Relaxed structures: In0.6875Ga0.3125As/In0.375Al0.625As0.8125Sb0.1875 on GaSb(001)

Each layer is strained to the substrate's lattice, and an alloy is one quasirandom cell.

A superlattice of the two layers (Al15As44Ga6In27Sb4), relaxed in r2SCAN:
96
Lattice="8.6394 0 0 0 8.6394 0 0 0 34.4149" pbc="T T T"
In 0.005 4.268 0.579
In 8.638 0.048 0.653
Ga 4.32 0.15 0.682
In 4.317 4.154 0.697
As 2.264 0.06 2.096
As 6.375 0.071 2.09
As 2.131 4.28 2.138
As 6.509 4.269 2.122
In 6.434 6.484 3.539
In 2.207 6.487 3.582
In 2.172 2.171 3.692
In 6.468 2.172 3.694
As 8.62 6.496 5.016
As 4.343 6.382 5.146
As 0.001 2.158 5.169
As 4.319 2.275 5.233
Ga 4.337 4.359 6.605
In 8.614 4.375 6.599
In 4.342 8.619 6.581
In 8.612 8.597 6.592
As 2.265 4.433 7.988
As 2.16 8.543 8.036
As 6.475 0.002 8.122
As 6.367 4.335 8.072
In 2.19 2.17 9.4
Ga 6.441 2.162 9.418
Ga 2.199 6.49 9.39
Ga 6.443 6.491 9.404
As 0.003 6.46 10.644
As 8.538 2.187 10.746
As 4.32 6.58 10.756
As 4.413 2.065 10.854
In 4.341 4.356 12.201
In 8.616 4.359 12.234
Ga 4.342 8.608 12.217
In 8.623 8.609 12.183
As 2.257 8.62 13.6
As 6.387 8.595 13.638
As 2.178 4.345 13.684
As 6.459 4.365 13.732
In 2.213 2.146 15.121
In 6.431 2.14 15.123
In 2.202 6.498 15.209
In 6.443 6.501 15.257
As 0.001 2.235 16.548
As 4.324 2.148 16.711
As 0.012 6.418 16.713
As 4.312 6.501 16.829
Al 4.328 4.282 18.021
Al 8.636 4.259 17.959
In 0.007 0.078 18.063
Al 4.319 0.051 18.075
As 2.146 4.19 19.26
As 6.498 4.205 19.302
As 2.268 0.125 19.458
As 6.378 0.126 19.455
In 2.118 6.415 20.704
Al 2.195 2.226 20.789
Al 6.449 2.209 20.812
In 6.531 6.448 20.753
As 0.018 2.19 22.039
As 4.304 2.306 22.201
As 0.026 6.467 22.258
Sb 4.302 6.374 22.383
In 0.087 0.077 23.629
In 0.013 4.252 23.703
In 4.223 0.147 23.755
Al 4.309 4.186 23.831
As 2.232 4.264 25.204
As 6.409 4.254 25.186
As 2.111 0.033 25.327
Sb 6.519 0.017 25.312
Al 2.094 6.425 26.518
Al 2.162 2.193 26.599
Al 6.556 6.308 26.587
Al 6.471 2.285 26.674
As 0.016 2.307 27.865
As 0.023 6.318 27.927
As 4.3 2.186 27.961
Sb 4.307 6.452 28.03
In 8.635 0.041 29.236
Al 4.32 0.139 29.377
Al 4.296 4.178 29.436
Al 0.028 4.252 29.363
As 2.219 0.123 30.697
As 6.417 0.122 30.699
As 2.146 4.177 30.729
As 6.496 4.175 30.682
Al 6.482 2.139 32.14
In 2.119 6.487 32.067
In 6.519 6.473 32.052
Al 2.157 2.129 32.152
As 8.638 2.132 33.431
As 4.32 2.065 33.493
As 8.635 6.497 33.589
Sb 4.322 6.555 33.722
